Relaxed surfaces of Sr8O7 (Fm-3m)

Miller indices refer to the conventional cell with roughly a = 10.3 Å. A slab's termination, or an adsorbate's site, needn't be the most stable one. Unless it was free, the lattice is the bulk crystal's, which may come from another functional.

A (100) slab (14 O and 16 Sr atoms), relaxed in r2SCAN with the first 15 atoms held:
30
Lattice="7.373 0 0 0 7.373 0 0 0 23.2672" pbc="T T F"
O 3.686 0 10.354
Sr 1.876 1.876 10.354
Sr 5.497 1.876 10.354
O 0 3.686 10.354
O 3.686 3.686 10.354
Sr 1.876 5.497 10.354
Sr 5.497 5.497 10.354
Sr 3.686 3.686 12.913
Sr 0 0 13.007
Sr 3.686 0 12.96
O 1.843 1.843 12.96
O 5.53 1.843 12.96
Sr 0 3.686 12.96
O 1.843 5.53 12.96
O 5.53 5.53 12.96
Sr 0 0 7.603
Sr 3.686 0 7.82
Sr 0 3.686 7.82
Sr 3.686 3.686 7.751
O 1.849 1.849 7.893
O 5.524 1.849 7.893
O 1.849 5.524 7.893
O 5.524 5.524 7.893
O 0 0 15.448
O 3.686 0 15.41
O 0 3.686 15.41
Sr 1.786 1.786 15.563
Sr 5.587 1.786 15.563
Sr 1.786 5.587 15.563
Sr 5.587 5.587 15.563

A (211) slab (35 O and 40 Sr atoms), relaxed in r2SCAN:
75
Lattice="7.373 0 0 0 18.0601 0 0 0 26.042" pbc="T T F"
Sr 1.814 1.769 7.831
Sr 5.47 1.734 7.893
O 5.507 6.531 8.191
O 1.798 15.333 8.219
Sr 3.923 8.091 8.614
Sr 3.558 16.626 8.648
Sr 0.055 16.609 8.786
O 3.607 2.92 8.893
O 7.363 2.938 8.881
Sr 7.365 7.661 8.927
O 3.783 12.217 9.225
Sr 5.509 4.687 9.539
Sr 1.971 13.553 9.638
O 1.815 0.136 9.697
O 5.489 0.155 9.785
Sr 1.746 4.423 9.933
Sr 5.468 13.519 9.873
O 1.846 9.002 10.007
O 5.657 9.032 10.061
Sr 3.704 10.565 10.841
O 3.748 15.091 10.809
Sr 7.29 1.585 10.943
O 0.037 6.013 10.869
O 7.293 15.118 10.867
Sr 3.666 1.541 10.993
Sr 0.069 10.467 10.978
Sr 1.867 16.494 11.839
O 5.609 12.089 11.928
Sr 5.464 16.548 11.863
O 1.837 3.05 12.019
Sr 1.873 7.558 11.983
Sr 5.581 7.551 12.012
O 1.799 12.063 11.987
O 5.476 2.975 12.092
Sr 3.68 13.591 12.862
O 3.618 0 13.021
O 0.029 9.03 13.021
O 3.738 9.03 13.021
Sr 7.347 13.556 12.982
Sr 7.347 4.504 13.06
Sr 3.68 4.469 13.18
O 5.476 15.085 13.95
Sr 5.581 10.509 14.03
O 1.837 15.01 14.023
O 1.799 5.997 14.055
O 5.609 5.971 14.114
Sr 1.873 10.502 14.059
Sr 5.464 1.512 14.179
Sr 1.867 1.566 14.203
Sr 3.666 16.519 15.049
Sr 0.069 7.593 15.064
Sr 7.29 16.475 15.099
O 7.293 2.942 15.175
O 3.748 2.969 15.233
Sr 3.704 7.495 15.201
O 0.037 12.047 15.173
O 5.657 9.028 15.981
O 1.846 9.058 16.035
Sr 1.746 13.637 16.109
Sr 5.468 4.541 16.169
O 1.815 17.924 16.345
O 5.489 17.905 16.257
Sr 1.971 4.507 16.404
Sr 5.509 13.373 16.503
O 3.783 5.843 16.817
Sr 7.365 10.399 17.115
O 3.607 15.14 17.149
O 7.363 15.122 17.161
Sr 0.055 1.451 17.256
Sr 3.558 1.434 17.394
Sr 3.923 9.969 17.428
O 1.798 2.727 17.823
O 5.507 11.529 17.851
Sr 5.47 16.326 18.149
Sr 1.814 16.291 18.211

A (311) slab (28 O and 32 Sr atoms), relaxed in r2SCAN with the first 19 atoms held:
60
Lattice="7.373 0 0 -3.6865 12.2267 0 0 0 27.9896" pbc="T T F"
Sr 0 2.223 12.43
Sr 3.686 2.243 12.387
Sr -1.876 8.366 12.444
Sr 1.876 8.366 12.444
O 1.843 3.89 13.216
O 5.53 3.89 13.216
O 0 10.004 13.216
O 3.686 10.004 13.216
Sr 0 5.538 14.044
Sr 3.686 5.558 14.002
Sr -1.876 11.641 13.988
Sr 1.876 11.641 13.988
O 0 1.112 14.788
O -1.843 7.225 14.788
O 1.843 7.225 14.788
Sr 3.686 8.912 15.531
Sr 1.81 2.809 15.588
Sr 5.563 2.809 15.588
Sr 0 8.892 15.574
Sr 1.445 10.914 7.742
Sr 3.66 4.986 7.77
O 2.026 6.289 8.732
O 5.313 6.268 8.725
O 3.861 0.233 8.819
Sr -0.016 7.591 8.94
Sr 1.939 1.63 9.259
Sr 5.538 1.83 9.404
Sr 3.705 7.951 9.414
O 3.674 3.441 9.811
O 1.81 9.646 9.828
O 0.04 3.23 10.23
O -1.93 9.467 10.329
Sr 1.827 4.935 10.757
Sr 5.507 4.996 10.789
Sr -0.075 11.062 10.83
Sr 3.697 11.108 10.87
O 1.831 0.59 11.561
O 5.543 0.607 11.685
O 3.66 6.722 11.717
O 0.014 4.409 16.256
O -1.867 10.459 16.262
O 3.656 4.44 16.383
O 1.851 10.509 16.406
Sr -1.785 5.98 17.127
Sr 3.664 12.193 17.127
Sr 1.797 6.056 17.166
Sr 3.747 0.041 17.296
O 5.505 1.693 17.698
O 1.867 1.513 18.134
O -0.033 7.624 18.058
Sr -0.054 3.111 18.641
Sr -1.802 9.358 18.594
Sr 3.687 3.512 18.794
Sr 1.821 9.771 18.961
O 1.61 4.768 19.172
O 5.742 4.803 19.203
O 3.883 10.963 19.222
O -0.23 10.96 19.309
Sr 0.021 6.173 20.112
Sr 1.795 0.101 20.183

A (210) slab (35 O and 40 Sr atoms), relaxed in r2SCAN with the first 30 atoms held:
75
Lattice="10.427 0 0 -5.2135 11.6577 0 0 0 25.9549" pbc="T T F"
O 2.607 2.332 11.239
Sr 5.213 2.29 11.218
O 7.82 2.332 11.239
Sr -2.607 8.16 11.239
O 0 8.16 11.239
Sr 2.607 8.16 11.239
O 5.213 8.16 11.239
Sr 0 2.374 11.26
O 0 4.663 12.405
Sr 2.56 4.663 12.405
Sr 7.867 4.663 12.405
O -2.607 10.492 12.405
Sr 0 10.513 12.363
O 2.607 10.492 12.405
Sr 5.213 10.471 12.447
Sr 0 6.953 13.55
O 0 1.166 13.571
Sr 2.607 1.166 13.571
O 5.213 1.166 13.571
Sr 7.82 1.166 13.571
O -2.607 6.995 13.571
O 2.607 6.995 13.571
Sr 5.213 7.037 13.592
Sr 0 3.518 14.695
O 2.607 3.497 14.737
O 7.82 3.497 14.737
Sr -2.654 9.326 14.737
Sr 2.654 9.326 14.737
O 5.213 9.326 14.737
Sr 5.213 3.476 14.779
Sr 0 1.641 7.572
Sr 5.213 1.464 7.723
Sr -2.816 7.247 7.724
Sr 2.816 7.247 7.724
O 2.637 1.449 7.924
O 7.79 1.449 7.924
O 5.213 7.244 7.939
Sr 2.613 3.519 9.004
Sr 7.814 3.519 9.004
O -2.576 9.219 9.032
O 2.576 9.219 9.032
Sr 0 9.348 8.994
Sr 5.213 9.321 9.021
O 5.213 3.442 9.055
O 0 3.46 9.115
Sr 2.666 0.013 9.847
Sr 7.761 0.013 9.847
Sr 5.213 5.825 9.904
O -2.582 5.921 9.902
O 2.582 5.921 9.902
O 0 11.65 9.872
Sr 0 5.772 9.985
O 0 5.743 16.004
O 5.213 5.787 16.022
Sr -2.592 5.868 16.008
Sr 2.592 5.868 16.008
O -2.615 11.647 16.016
O 2.615 11.647 16.016
Sr 5.213 11.591 16.003
Sr 5.213 0.078 16.082
O -2.613 8.258 16.922
O 2.613 8.258 16.922
Sr 2.711 2.385 17.024
Sr 7.716 2.385 17.024
O 5.213 2.462 16.979
Sr 5.213 8.147 16.993
Sr 0 8.114 17.177
O 2.61 4.504 17.993
O 7.817 4.504 17.993
O 0 10.308 17.982
O 5.213 10.253 17.964
Sr -2.629 10.3 18.139
Sr 2.629 10.3 18.139
Sr 5.213 4.541 18.164
Sr 0 4.61 18.268
